Relaxed structures: Fd-3m Bi2Ru2O7(111) on P63/mmc Ru(0001)

1 cell of Bi2Ru2O7(111) on 7 of Ru(0001), with [1-10] along [5-4-10]; the film is strained by −1.6% and −1.6% in the plane and +1.7% along its normal. The learned potential PET-MAD placed the film on the substrate, for up to three pairs of terminations. DFT then relaxed up to 6 Å on each side of the interface, with the rest of the substrate held and the rest of the film rigid, and the same atoms of each slab alone.

The interface (8 Bi, 28 O and 50 Ru atoms), relaxed in r2SCAN+rVV10:
86
Lattice="-1.3496 7.0126 0 -5.3983 -4.6751 0 0 0 38.4" pbc="T T F"
Ru -5.397 -3.118 7.679
Ru -4.048 -0.78 7.679
Ru -1.349 -0.78 7.679
Ru -5.397 1.557 7.679
Ru -2.698 1.557 7.679
Ru -4.048 3.895 7.679
Ru -1.349 3.895 7.679
Ru -5.398 -1.558 9.731
Ru -2.699 -1.558 9.731
Ru -4.049 0.779 9.731
Ru -1.349 0.78 9.731
Ru -5.398 3.117 9.731
Ru -2.699 3.117 9.731
Ru -1.349 5.455 9.731
Ru -5.399 -3.118 11.883
Ru -4.049 -0.78 11.883
Ru -1.35 -0.78 11.883
Ru -5.399 1.557 11.883
Ru -2.7 1.557 11.883
Ru -4.049 3.895 11.883
Ru -1.35 3.895 11.883
Ru -5.405 -1.551 14.035
Ru -2.702 -1.557 14.018
Ru -4.049 0.775 14.017
Ru -1.357 0.774 14.017
Ru -5.401 3.116 14.021
Ru -2.693 3.112 14.035
Ru -1.361 5.444 14.036
Ru -5.429 -3.112 16.116
Ru -5.392 1.526 16.117
Ru -4.028 3.918 16.118
Ru -4.051 -0.771 16.155
Ru -1.363 -0.788 16.157
Ru -2.691 1.551 16.154
Ru -1.352 3.894 16.196
Ru -5.4 3.115 18.031
Ru -2.711 -1.566 18.227
Ru -4.052 0.787 18.22
Ru -1.343 0.773 18.219
Ru -5.395 -1.567 18.299
Ru -2.711 3.111 18.303
Ru -1.354 5.459 18.303
O -5.635 -2.044 20.249
O -6.21 0.809 20.253
O -2.999 3.556 20.255
Ru -4.644 -0.393 20.611
Ru -2.058 1.877 20.62
Bi -5.401 3.098 20.599
Ru -2.738 5.51 20.62
O -3.274 -1.658 21.224
O -0.987 0.318 21.218
O -3.84 1.317 21.22
O -5.074 -0.414 22.636
O -1.838 2.273 22.623
O -2.497 5.13 22.626
O -5.414 3.102 22.707
Bi -3.311 -1.981 23.637
Ru -1.348 3.884 23.632
Bi -0.69 0.463 23.663
Bi -4.125 1.498 23.669
O -2.717 -0.016 24.398
O -5.666 -2.06 24.69
O -6.15 0.773 24.696
O -2.94 3.614 24.722
O -0.277 0.462 26.129
O -3.474 -2.294 26.174
O -4.284 1.853 26.158
Ru -5.39 -2.355 26.647
Ru -3.336 3.499 26.629
Bi -2.724 -0.057 26.711
Ru -6.056 1.192 26.661
O -5.087 -0.467 27.136
O -1.874 2.333 27.079
O -2.447 5.174 27.118
O -5.91 1.615 28.517
O -5.083 -2.645 28.556
O -3.677 3.435 28.623
O -2.842 -0.095 28.884
Bi -4.843 -0.573 29.694
Bi -2.248 1.983 29.734
Ru -5.509 3.056 29.705
Bi -2.814 5.282 29.723
O -3.491 -2.25 30.555
O -4.27 1.784 30.564
O -0.245 0.458 30.673
O -1.545 3.789 30.721

The strained slab of Fd-3m Bi2Ru2O7(111) alone (8 Bi, 28 O and 8 Ru atoms), relaxed in r2SCAN+rVV10:
44
Lattice="-1.3496 7.0126 0 -5.3983 -4.6751 0 0 0 24" pbc="T T F"
O -5.68 -2.021 6.799
O -6.2 0.794 6.755
O -2.92 3.589 6.827
Bi -5.491 2.927 6.971
Ru -4.778 -0.441 7.343
Ru -2.009 2 7.313
Ru -2.686 5.381 7.339
O -0.989 0.305 7.596
O -3.848 1.285 7.633
O -3.22 -1.506 7.801
O -5.412 3.122 9.052
O -5.061 -0.48 9.229
O -1.906 2.264 9.195
O -2.47 5.162 9.219
Bi -3.376 -1.969 10.134
Bi -4.077 1.587 10.238
Ru -1.353 3.878 10.198
Bi -0.635 0.411 10.261
O -2.708 -0.003 10.898
O -5.644 -2.102 11.222
O -6.18 0.82 11.235
O -2.998 3.537 11.236
O -3.481 -2.302 12.711
O -0.284 0.454 12.665
O -4.292 1.845 12.695
Ru -5.397 -2.363 13.184
Bi -2.731 -0.065 13.248
Ru -6.063 1.185 13.197
Ru -3.343 3.491 13.166
O -1.881 2.325 13.615
O -5.095 -0.475 13.673
O -2.454 5.166 13.655
O -5.09 -2.653 15.093
O -5.917 1.608 15.053
O -3.684 3.427 15.16
O -2.849 -0.103 15.421
Bi -4.85 -0.58 16.231
Ru -5.516 3.048 16.242
Bi -2.255 1.975 16.271
Bi -2.821 5.275 16.259
O -3.498 -2.258 17.092
O -4.277 1.776 17.101
O -0.253 0.45 17.21
O -1.552 3.781 17.257

The interface (8 Bi, 28 O and 50 Ru atoms), relaxed in r2SCAN+rVV10:
86
Lattice="-1.3496 7.0126 0 -5.3983 -4.6751 0 0 0 38.4" pbc="T T F"
Ru -5.397 -3.118 7.637
Ru -4.048 -0.78 7.637
Ru -1.349 -0.78 7.637
Ru -5.397 1.557 7.637
Ru -2.698 1.557 7.637
Ru -4.048 3.895 7.637
Ru -1.349 3.895 7.637
Ru -5.398 -1.558 9.689
Ru -2.699 -1.558 9.689
Ru -4.049 0.779 9.689
Ru -1.349 0.78 9.689
Ru -5.398 3.117 9.689
Ru -2.699 3.117 9.689
Ru -1.349 5.455 9.689
Ru -5.399 -3.118 11.841
Ru -4.049 -0.78 11.841
Ru -1.35 -0.78 11.841
Ru -5.399 1.557 11.841
Ru -2.7 1.557 11.841
Ru -4.049 3.895 11.841
Ru -1.35 3.895 11.841
Ru -5.414 -1.57 13.986
Ru -2.699 -1.559 13.995
Ru -4.061 0.795 13.982
Ru -1.347 0.781 13.978
Ru -5.411 3.109 13.984
Ru -2.705 3.117 13.998
Ru -1.362 5.457 13.98
Ru -5.405 -3.107 16.122
Ru -4.072 -0.761 16.057
Ru -1.359 -0.76 16.119
Ru -5.411 1.554 16.12
Ru -2.707 1.559 16.111
Ru -4.054 3.897 16.112
Ru -1.36 3.892 16.114
Ru -2.713 -1.546 18.132
Ru -5.435 -1.565 18.16
Ru -4.055 0.828 18.163
Ru -1.314 0.835 18.209
Ru -5.393 3.062 18.174
Ru -2.712 3.13 18.155
Ru -1.404 5.444 18.193
O -4.078 -0.738 19.443
O -5.149 2.774 20.174
O -1.099 1.012 20.275
O -1.45 5.296 20.253
Bi -3.583 4.396 20.599
Bi -3.019 0.846 21.432
Ru -6.562 2.23 21.354
Bi -5.68 -1.325 21.509
O -2.378 2.872 22.021
O -4.827 -3.186 22.444
O -1.464 -0.367 22.426
O -5.554 0.994 22.448
O -5.61 -1.174 23.807
O -3.325 0.79 23.794
O -2.864 -2.059 24.038
Bi -2.618 3.028 24.31
Ru -4.567 -2.81 24.365
Ru -1.884 -0.49 24.359
Ru -5.254 0.718 24.351
O -4.965 2.569 24.794
O -1.014 1.25 24.893
O -1.747 5.34 24.901
O -4.483 -2.441 26.319
O -2.223 -0.54 26.317
O -5.024 0.394 26.321
O -2.54 3.035 26.704
Bi -1.107 1.434 27.231
Bi -1.812 5.059 27.221
Ru -3.898 -0.862 27.384
Bi -4.576 2.64 27.513
O -2.752 -2.151 28.355
O -5.587 -1.186 28.389
O -3.31 0.762 28.354
O -6.656 2.239 28.626
O -4.082 2.736 29.776
Ru -5.806 -1.228 30.304
Ru -3.218 1.055 30.262
O -1.416 1.768 30.252
Ru -3.899 4.617 30.26
O -1.965 4.64 30.265
O -4.367 -2.402 30.728
O -4.91 0.399 30.745
Bi -1.386 6.897 30.709
O -2.237 -0.543 30.8

The strained slab of Fd-3m Bi2Ru2O7(111) alone (8 Bi, 28 O and 8 Ru atoms), relaxed in r2SCAN+rVV10:
44
Lattice="-1.3496 7.0126 0 -5.3983 -4.6751 0 0 0 24" pbc="T T F"
O -0.879 1.073 6.734
O -4.072 -0.708 6.788
O -4.81 2.619 6.905
O -1.805 5.232 6.9
Bi -5.991 -1.068 7.737
Bi -3.388 1.118 7.754
Ru -6.671 2.317 7.786
Bi -4.05 4.624 7.754
O -2.685 3.15 8.643
O -5.451 0.911 8.793
O -4.685 -3.241 8.89
O -1.367 -0.369 8.957
O -2.845 -2.09 10.348
O -5.644 -1.182 10.301
O -3.367 0.747 10.294
Ru -4.604 -2.799 10.794
Ru -1.893 -0.456 10.78
Ru -5.26 0.698 10.808
Bi -2.618 3.043 10.774
O -5.026 2.566 11.234
O -1.006 1.227 11.349
O -1.79 5.313 11.355
O -4.521 -2.429 12.763
O -2.261 -0.528 12.761
O -5.062 0.406 12.765
O -2.578 3.047 13.148
Bi -1.145 1.446 13.675
Bi -1.85 5.071 13.665
Ru -3.936 -0.85 13.828
Bi -4.614 2.652 13.957
O -2.79 -2.139 14.8
O -5.625 -1.173 14.833
O -3.348 0.774 14.798
O -6.694 2.251 15.07
O -4.12 2.748 16.22
Ru -5.844 -1.216 16.748
Ru -3.256 1.067 16.706
O -1.454 1.78 16.696
Ru -3.937 4.629 16.703
O -2.003 4.652 16.709
O -4.405 -2.39 17.172
O -2.275 -0.531 17.244
O -4.947 0.411 17.189
Bi -1.425 6.909 17.153
